Relaxed point defects in PdZnBe4 (F-43m)

Each is one defect in a periodic cell, named by the atoms that it adds and removes. Nearby atoms may have rearranged, and its site needn't be the most stable one. Unless it was free, the lattice is the bulk crystal's, which may come from another functional.

One interstitial H atom (Be16HPd4Zn4), relaxed in r2SCAN with the lattice free:
25
Lattice="-0.0132 -0.0132 -6.1959 6.1959 0.0131 0.0132 -0.0132 -6.1959 -0.0132" pbc="T T T"
Pd 6.168 -6.184 -6.192
Pd 3.161 -3.009 -6.088
Be 3.85 -5.414 -5.399
Be 5.403 -3.87 -5.38
Be 0.756 -2.32 -5.399
Be 2.3 -0.767 -5.38
Zn 1.505 -4.665 -4.638
Zn 4.663 -1.506 -4.586
Be 5.381 -5.422 -3.869
Be 0.748 -0.789 -3.869
Be 3.869 -3.87 -3.846
Be 2.3 -2.301 -3.846
Pd 3.058 -6.184 -3.081
Pd 6.181 -3.099 -3.068
Be 2.252 -3.918 -2.408
Be 0.718 -5.452 -2.348
Be 3.863 -2.307 -2.298
Be 5.394 -0.776 -2.305
Zn 4.625 -4.652 -1.548
Zn 1.518 -1.545 -1.548
H 2.181 -3.989 -0.886
Be 2.252 -5.511 -0.814
Be 0.658 -3.918 -0.814
Be 5.416 -2.287 -0.753
Be 3.882 -0.754 -0.753
